Relaxed structures from a DFT study of the surface groups on GaN(0001), with OH on three in four of the top Ga atoms and H2O on the rest

They can include metastable forms, forms that only their symmetry keeps from distorting, and reference structures, such as a clean host or a free molecule. Many lattices were held, and may come from another functional. Learned potentials proposed many of the starting structures, and made any amorphous part.

A slab (48 Ga, 24 H, 48 N and 12 O atoms), relaxed in r2SCAN+rVV10 with the first 57 atoms held:
132
Lattice="11.0056 0 0 -5.5028 9.5311 0 0 0 22" pbc="T T F"
H 1.828 0.011 4.75
H -0.904 1.588 4.751
H 1.827 3.166 4.751
H 7.331 3.188 4.75
H 4.599 4.765 4.751
H 7.33 6.343 4.75
H 1.828 6.365 4.751
H -0.904 7.942 4.751
H 1.827 9.52 4.751
N 4.586 1.588 5.704
N -0.917 4.766 5.704
N 4.586 7.942 5.704
N 7.339 0.003 5.771
N 10.085 1.588 5.771
N 1.836 3.18 5.771
N 7.339 3.174 5.77
N 4.582 4.765 5.771
N -3.667 6.357 5.77
N 1.836 6.351 5.771
N -0.921 7.942 5.771
N -3.667 9.528 5.77
Ga 3.708 0.068 6.354
Ga 0.917 1.588 6.39
Ga 6.341 1.589 6.354
Ga 3.708 3.109 6.354
Ga -1.795 3.245 6.354
Ga 0.839 4.766 6.354
Ga 6.42 4.765 6.39
Ga -1.795 6.286 6.354
Ga 3.708 6.422 6.354
Ga 0.917 7.942 6.391
Ga 6.342 7.943 6.354
Ga 3.708 9.463 6.354
N 3.668 0 8.31
N 9.171 0 8.31
N 0.917 1.589 8.31
N 6.42 1.589 8.31
N -1.834 3.177 8.31
N 3.669 3.177 8.31
N 0.917 4.766 8.31
N 6.42 4.766 8.31
N -1.834 6.354 8.31
N 3.669 6.354 8.31
N -4.586 7.943 8.31
N 0.917 7.943 8.31
Ga 1.834 0 8.948
Ga 7.337 0 8.948
Ga -0.917 1.589 8.948
Ga 4.586 1.589 8.948
Ga 1.834 3.177 8.948
Ga 7.337 3.177 8.948
Ga -0.917 4.766 8.948
Ga 4.586 4.766 8.948
Ga -3.668 6.354 8.948
Ga 1.834 6.354 8.948
Ga -0.917 7.943 8.948
Ga 4.586 7.943 8.948
N -0.913 1.602 10.886
N 4.589 1.589 10.906
N 1.836 3.172 10.897
N 7.336 3.162 10.896
N -0.916 4.775 10.894
N 4.588 4.769 10.895
N 7.339 6.341 10.887
N 1.829 6.356 10.895
N -0.912 7.942 10.898
N 4.585 7.955 10.89
N -3.667 9.525 10.885
N 1.825 9.527 10.903
Ga 9.168 0.021 11.531
Ga 0.917 1.575 11.536
Ga -1.832 3.191 11.549
Ga 3.672 3.177 11.539
Ga 0.913 4.763 11.544
Ga 6.429 4.751 11.54
Ga 3.665 6.367 11.522
Ga -4.58 7.931 11.526
Ga -1.836 9.527 11.547
Ga 6.419 1.581 11.581
Ga -1.836 6.358 11.559
Ga 0.915 7.938 11.574
N 9.18 0.04 13.469
N 0.928 1.567 13.473
N -1.831 3.203 13.486
N 3.673 3.194 13.509
N 6.424 4.732 13.476
N 0.921 4.752 13.495
N -1.85 6.36 13.506
N 3.676 6.385 13.47
N 0.916 7.92 13.53
N 6.426 7.917 13.463
N -1.846 9.528 13.485
N 6.413 1.564 13.555
Ga 4.6 4.789 14.045
Ga 4.599 7.979 14.031
Ga -0.902 1.625 14.13
Ga 1.827 3.161 14.064
Ga 7.324 6.333 14.145
Ga -3.673 9.508 14.137
Ga 4.563 1.575 14.153
Ga 7.356 3.158 14.167
Ga -0.92 4.781 14.166
Ga 1.849 6.333 14.153
Ga -0.937 7.946 14.164
Ga 1.858 9.502 14.17
O -0.658 1.843 15.944
O 4.235 1.656 15.98
O 1.92 2.853 15.99
O 7.597 3.248 15.991
O -0.75 5.114 15.971
O 4.619 5.068 15.965
O 2.196 6.108 15.957
O 6.978 6.238 15.97
O -1.016 8.173 15.988
O 4.658 8.232 15.957
O -3.969 9.384 15.965
O 2.247 9.364 15.975
H 2.769 2.304 16.16
H 3.755 5.539 16.193
H 5.447 5.628 16.155
H 3.824 8.746 16.188
H 5.51 8.753 16.155
H 1.113 2.34 16.252
H 7.472 5.48 16.323
H -3.338 8.75 16.34
H 4.282 0.76 16.351
H 9.498 2.074 16.351
H 1.442 5.672 16.381
H -0.987 7.304 16.417
H 1.572 8.861 16.449
H 6.884 2.817 16.477
H -1.013 4.35 16.497

A slab (48 Ga, 24 H, 48 N and 12 O atoms), relaxed in rev-vdW-DF2 with the first 57 atoms held:
132
Lattice="11.0056 0 0 -5.5028 9.5311 0 0 0 22" pbc="T T F"
H 1.828 0.011 4.75
H -0.904 1.588 4.751
H 1.827 3.166 4.751
H 7.331 3.188 4.75
H 4.599 4.765 4.751
H 7.33 6.343 4.75
H 1.828 6.365 4.751
H -0.904 7.942 4.751
H 1.827 9.52 4.751
N 4.586 1.588 5.704
N -0.917 4.766 5.704
N 4.586 7.942 5.704
N 7.339 0.003 5.771
N 10.085 1.588 5.771
N 1.836 3.18 5.771
N 7.339 3.174 5.77
N 4.582 4.765 5.771
N -3.667 6.357 5.77
N 1.836 6.351 5.771
N -0.921 7.942 5.771
N -3.667 9.528 5.77
Ga 3.708 0.068 6.354
Ga 0.917 1.588 6.39
Ga 6.341 1.589 6.354
Ga 3.708 3.109 6.354
Ga -1.795 3.245 6.354
Ga 0.839 4.766 6.354
Ga 6.42 4.765 6.39
Ga -1.795 6.286 6.354
Ga 3.708 6.422 6.354
Ga 0.917 7.942 6.391
Ga 6.342 7.943 6.354
Ga 3.708 9.463 6.354
N 3.668 0 8.31
N 9.171 0 8.31
N 0.917 1.589 8.31
N 6.42 1.589 8.31
N -1.834 3.177 8.31
N 3.669 3.177 8.31
N 0.917 4.766 8.31
N 6.42 4.766 8.31
N -1.834 6.354 8.31
N 3.669 6.354 8.31
N -4.586 7.943 8.31
N 0.917 7.943 8.31
Ga 1.834 0 8.948
Ga 7.337 0 8.948
Ga -0.917 1.589 8.948
Ga 4.586 1.589 8.948
Ga 1.834 3.177 8.948
Ga 7.337 3.177 8.948
Ga -0.917 4.766 8.948
Ga 4.586 4.766 8.948
Ga -3.668 6.354 8.948
Ga 1.834 6.354 8.948
Ga -0.917 7.943 8.948
Ga 4.586 7.943 8.948
N -0.913 1.603 10.899
N 4.589 1.589 10.919
N 1.836 3.171 10.909
N 7.336 3.163 10.909
N -0.916 4.775 10.907
N 4.587 4.769 10.907
N 7.34 6.34 10.9
N 1.828 6.356 10.907
N -0.913 7.942 10.911
N 4.585 7.955 10.902
N -3.668 9.525 10.898
N 1.825 9.526 10.915
Ga 3.665 6.368 11.546
Ga 9.168 0.021 11.556
Ga 0.917 1.575 11.563
Ga 6.418 1.581 11.605
Ga -1.832 3.192 11.575
Ga 3.672 3.178 11.566
Ga 0.915 4.763 11.57
Ga 6.428 4.752 11.566
Ga -1.836 6.358 11.586
Ga -4.579 7.93 11.551
Ga 0.914 7.938 11.599
Ga -1.836 9.528 11.575
N 9.179 0.043 13.505
N 0.928 1.565 13.513
N -1.832 3.207 13.524
N 3.673 3.194 13.548
N 6.423 4.733 13.514
N 0.922 4.753 13.532
N -1.849 6.361 13.546
N 3.674 6.385 13.505
N 6.426 7.915 13.5
N -1.845 9.53 13.524
N 6.413 1.566 13.591
N 0.917 7.922 13.565
Ga 1.828 3.16 14.117
Ga 4.598 4.791 14.099
Ga 4.597 7.98 14.081
Ga -0.903 1.629 14.181
Ga 4.564 1.578 14.206
Ga 7.354 3.161 14.217
Ga -0.917 4.783 14.218
Ga 1.849 6.335 14.203
Ga 7.322 6.333 14.198
Ga -0.934 7.948 14.214
Ga -3.673 9.504 14.188
Ga 1.858 9.505 14.219
O 4.243 1.662 16.049
O -0.655 1.858 16.007
O -0.726 5.135 16.033
O 4.601 5.06 16.035
O 2.185 6.124 16.024
O 6.973 6.222 16.038
O 4.648 8.227 16.021
O -3.975 9.372 16.029
O 2.243 9.374 16.041
O 1.916 2.864 16.062
O 7.607 3.253 16.056
O -1.012 8.182 16.052
H 2.773 2.303 16.235
H 5.437 5.632 16.226
H 3.799 8.747 16.249
H 5.514 8.754 16.22
H 1.089 2.355 16.32
H 3.72 5.535 16.256
H 4.301 0.753 16.419
H 9.49 2.104 16.41
H 7.455 5.434 16.375
H 1.417 5.674 16.435
H -3.33 8.736 16.405
H 6.887 2.809 16.543
H -0.976 7.3 16.48
H 1.562 8.851 16.507
H -1.001 4.372 16.572

A slab (48 Ga, 24 H, 48 N and 12 O atoms), relaxed in PBEsol with the first 57 atoms held:
132
Lattice="11.0056 0 0 -5.5028 9.5311 0 0 0 22" pbc="T T F"
H 1.828 0.011 4.75
H -0.904 1.588 4.751
H 1.827 3.166 4.751
H 7.331 3.188 4.75
H 4.599 4.765 4.751
H 7.33 6.343 4.75
H 1.828 6.365 4.751
H -0.904 7.942 4.751
H 1.827 9.52 4.751
N 4.586 1.588 5.704
N -0.917 4.766 5.704
N 4.586 7.942 5.704
N 7.339 0.003 5.771
N 10.085 1.588 5.771
N 1.836 3.18 5.771
N 7.339 3.174 5.77
N 4.582 4.765 5.771
N -3.667 6.357 5.77
N 1.836 6.351 5.771
N -0.921 7.942 5.771
N -3.667 9.528 5.77
Ga 3.708 0.068 6.354
Ga 0.917 1.588 6.39
Ga 6.341 1.589 6.354
Ga 3.708 3.109 6.354
Ga -1.795 3.245 6.354
Ga 0.839 4.766 6.354
Ga 6.42 4.765 6.39
Ga -1.795 6.286 6.354
Ga 3.708 6.422 6.354
Ga 0.917 7.942 6.391
Ga 6.342 7.943 6.354
Ga 3.708 9.463 6.354
N 3.668 0 8.31
N 9.171 0 8.31
N 0.917 1.589 8.31
N 6.42 1.589 8.31
N -1.834 3.177 8.31
N 3.669 3.177 8.31
N 0.917 4.766 8.31
N 6.42 4.766 8.31
N -1.834 6.354 8.31
N 3.669 6.354 8.31
N -4.586 7.943 8.31
N 0.917 7.943 8.31
Ga 1.834 0 8.948
Ga 7.337 0 8.948
Ga -0.917 1.589 8.948
Ga 4.586 1.589 8.948
Ga 1.834 3.177 8.948
Ga 7.337 3.177 8.948
Ga -0.917 4.766 8.948
Ga 4.586 4.766 8.948
Ga -3.668 6.354 8.948
Ga 1.834 6.354 8.948
Ga -0.917 7.943 8.948
Ga 4.586 7.943 8.948
N -0.912 1.603 10.885
N 4.592 1.591 10.908
N 1.837 3.173 10.895
N 7.338 3.16 10.9
N -0.915 4.775 10.895
N 4.584 4.77 10.893
N 7.337 6.337 10.884
N 1.827 6.359 10.897
N -0.912 7.94 10.899
N 4.585 7.957 10.887
N -3.667 9.523 10.881
N 1.822 9.527 10.909
Ga 9.169 0.022 11.529
Ga 0.921 1.575 11.53
Ga -1.829 3.192 11.55
Ga 3.672 3.178 11.543
Ga 0.915 4.764 11.545
Ga 6.424 4.75 11.536
Ga 3.665 6.37 11.52
Ga 6.426 7.928 11.521
Ga -1.836 9.528 11.543
Ga 6.419 1.582 11.592
Ga -1.84 6.356 11.559
Ga 0.912 7.938 11.582
N 3.657 0 13.476
N 9.183 0.047 13.465
N 0.935 1.562 13.461
N -1.822 3.208 13.492
N 3.673 3.198 13.51
N 6.416 4.728 13.468
N 0.926 4.754 13.496
N -1.86 6.358 13.504
N 3.675 6.393 13.463
N 0.911 7.924 13.547
N 6.426 7.913 13.454
N 6.414 1.57 13.583
Ga 4.602 7.983 14.036
Ga -0.889 1.627 14.121
Ga 1.828 3.158 14.074
Ga 4.593 4.795 14.053
Ga 7.309 6.331 14.146
Ga -3.671 9.503 14.123
Ga 4.55 1.58 14.162
Ga 7.363 3.172 14.159
Ga -0.907 4.792 14.167
Ga 1.855 6.334 14.152
Ga -0.95 7.948 14.161
Ga 1.868 9.502 14.177
O -0.574 1.839 15.931
O 4.703 8.254 15.939
O 4.151 1.609 15.979
O 1.875 2.841 15.98
O 7.667 3.374 15.987
O -0.661 5.145 15.965
O 4.575 5.089 15.955
O 2.189 6.112 15.964
O 6.936 6.13 15.965
O -1.138 8.173 15.981
O -3.972 9.313 15.953
O 2.305 9.373 15.978
H 2.718 2.245 16.147
H 5.433 5.663 16.126
H 5.622 8.75 16.113
H 0.992 2.363 16.187
H 7.308 5.239 16.201
H 3.672 5.559 16.156
H 3.864 8.796 16.165
H 4.198 0.683 16.315
H -3.28 8.707 16.304
H 9.632 2.216 16.354
H 1.436 5.618 16.359
H -1.03 7.287 16.394
H 7.014 2.893 16.528
H -1.28 4.626 16.512
H 1.675 8.805 16.461
